Relaxed structures: P63/mmc Tl(0001) on P63mc AlN(0001)A

3 cells of Tl(0001) on 4 of AlN(0001)A, with [01-10] along [11-20]; the film is strained by +2.4% and +2.4% in the plane and −2.3% along its normal. The learned potential PET-MAD placed the film on the substrate, for up to three pairs of terminations. DFT then relaxed up to 6 Å on each side of the interface, with the rest of the substrate held and the rest of the film rigid, and the same atoms of each slab alone.

The interface (Al36N36Tl15), relaxed in r2SCAN+rVV10:
87
Lattice="6.2031 0 0 -3.1016 5.3721 0 0 0 48" pbc="T T F"
Al 4.652 2.683 6.674
N 4.652 1.018 7.515
N -0.111 3.517 7.519
N 3.21 3.516 7.518
N 1.548 0.893 7.76
Al 1.549 4.474 7.917
Al 0.085 1.739 8.276
Al 3.015 1.738 8.276
Al -1.552 4.575 8.275
N 1.549 4.475 9.933
N -0.009 1.795 10.139
N 3.11 1.794 10.14
N -1.552 4.465 10.139
Al 1.55 0.893 10.693
Al 4.651 0.88 10.676
Al 0.01 3.589 10.675
Al 3.088 3.586 10.673
N 1.551 0.895 12.569
N 4.652 0.895 12.569
N 0 3.581 12.569
N 3.102 3.581 12.569
Al 0 1.791 13.158
Al 3.102 1.791 13.158
Al -1.551 4.477 13.158
Al 1.551 4.477 13.158
N 0 1.791 15.055
N 3.102 1.791 15.055
N -1.551 4.477 15.055
N 1.551 4.477 15.055
Al 1.551 0.895 15.644
Al 4.652 0.895 15.644
Al 0 3.581 15.644
Al 3.102 3.581 15.644
N 1.551 0.895 17.541
N 4.652 0.895 17.541
N 0 3.581 17.541
N 3.102 3.581 17.541
Al 0 1.791 18.13
Al 3.102 1.791 18.13
Al -1.551 4.477 18.13
Al 1.551 4.477 18.13
N 0 1.791 20.027
N 3.102 1.791 20.027
N -1.551 4.477 20.027
N 1.551 4.477 20.027
Al 1.551 0.895 20.616
Al 4.652 0.895 20.616
Al 0 3.581 20.616
Al 3.102 3.581 20.616
N 1.551 0.895 22.513
N 4.652 0.895 22.513
N 0 3.581 22.513
N 3.102 3.581 22.513
Al -0.003 1.794 23.099
Al 3.105 1.792 23.113
Al -1.55 4.473 23.099
Al 1.549 4.477 23.095
N 0 1.793 24.995
N 3.103 1.794 25.041
N -1.55 4.474 24.995
N 1.547 4.481 24.975
Al 1.534 0.885 25.535
Al 4.675 0.866 25.609
Al 0.02 3.593 25.618
Al 3.079 3.62 25.602
N 1.548 0.887 27.476
N 4.668 0.958 27.492
N -0.041 3.559 27.479
N 3.129 3.583 27.48
Al 3.114 1.813 27.703
Al -0.006 1.816 27.976
Al -1.548 4.447 27.95
Tl 1.532 4.518 29.083
Tl 0.509 1.734 30.808
Tl -1.673 4.044 30.779
Tl 1.675 4.07 32.879
Tl 4.651 2.114 33.239
Tl 1.736 0.404 33.351
Tl 3.812 0.297 35.851
Tl 0.711 2.088 35.851
Tl 3.812 3.879 35.851
Tl 1.744 0.294 38.522
Tl 4.845 2.085 38.522
Tl 1.744 3.875 38.522
Tl 3.811 0.294 41.27
Tl 0.71 2.085 41.27
Tl 3.811 3.876 41.27

The strained slab of P63/mmc Tl(0001) alone (Tl15), relaxed in r2SCAN+rVV10:
15
Lattice="6.2031 0 0 -3.1016 5.3721 0 0 0 24" pbc="T T F"
Tl 3.775 0.445 6.757
Tl 0.673 2.236 6.757
Tl 3.775 4.027 6.757
Tl 1.717 0.462 9.438
Tl 4.818 2.253 9.438
Tl 1.716 4.044 9.438
Tl 3.77 0.437 11.999
Tl 0.669 2.228 11.999
Tl 3.77 4.018 11.999
Tl 1.702 0.433 14.67
Tl 4.803 2.224 14.67
Tl 1.702 4.015 14.67
Tl 3.769 0.434 17.419
Tl 0.668 2.225 17.419
Tl 3.769 4.015 17.419

The interface (Al36N36Tl15), relaxed in r2SCAN+rVV10:
87
Lattice="6.2031 0 0 -3.1016 5.3721 0 0 0 48" pbc="T T F"
N 1.55 0.866 7.083
N -0.026 3.592 7.083
N 3.122 3.594 7.08
Al -1.552 4.475 7.53
Al 0.213 1.912 7.616
Al 2.885 1.915 7.615
Al 1.548 4.227 7.615
N -0.023 1.776 9.471
N 3.123 1.777 9.469
N -1.551 4.476 9.499
N 1.55 4.501 9.47
Al 1.55 0.866 10.045
Al -0.026 3.595 10.045
Al 3.126 3.595 10.045
Al 4.651 0.894 10.07
N 1.551 0.895 11.942
N 4.652 0.895 11.942
N 0 3.581 11.942
N 3.102 3.581 11.942
Al 0 1.791 12.53
Al 3.102 1.791 12.53
Al -1.551 4.477 12.53
Al 1.551 4.477 12.53
N 0 1.791 14.427
N 3.102 1.791 14.427
N -1.551 4.477 14.427
N 1.551 4.477 14.427
Al 1.551 0.895 15.016
Al 4.652 0.895 15.016
Al 0 3.581 15.016
Al 3.102 3.581 15.016
N 1.551 0.895 16.913
N 4.652 0.895 16.913
N 0 3.581 16.913
N 3.102 3.581 16.913
Al 0 1.791 17.502
Al 3.102 1.791 17.502
Al -1.551 4.477 17.502
Al 1.551 4.477 17.502
N 0 1.791 19.399
N 3.102 1.791 19.399
N -1.551 4.477 19.399
N 1.551 4.477 19.399
Al 1.551 0.895 19.988
Al 4.652 0.895 19.988
Al 0 3.581 19.988
Al 3.102 3.581 19.988
N 1.551 0.895 21.885
N 4.652 0.895 21.885
N 0 3.581 21.885
N 3.102 3.581 21.885
Al 0 1.791 22.474
Al 3.102 1.791 22.474
Al -1.551 4.477 22.474
Al 1.551 4.477 22.474
N 0 1.795 24.368
N 3.097 1.793 24.379
N -1.548 4.477 24.379
N 1.553 4.485 24.379
Al 3.101 3.585 24.949
Al 1.542 0.898 24.961
Al 4.656 0.908 24.962
Al 0.006 3.579 24.96
N 1.534 0.894 26.862
N 4.653 0.921 26.865
N 0.017 3.583 26.861
N 3.101 3.587 26.866
Al 3.089 1.786 27.427
Al -1.536 4.479 27.426
Al 1.549 4.501 27.43
Al 0.001 1.803 27.559
N 0.004 1.823 29.402
Tl -1.1 3.737 30.145
Tl 2.214 1.815 30.159
Tl 2.014 5.274 30.159
Tl 0.047 1.698 32.694
Tl 3.174 3.457 32.847
Tl 0.047 5.259 32.838
Tl 2.47 1.719 35.604
Tl -0.632 3.509 35.604
Tl 2.47 5.3 35.604
Tl 0.401 1.715 38.275
Tl 3.503 3.506 38.275
Tl 0.401 5.296 38.275
Tl 2.469 1.716 41.023
Tl -0.633 3.506 41.023
Tl 2.469 5.297 41.023
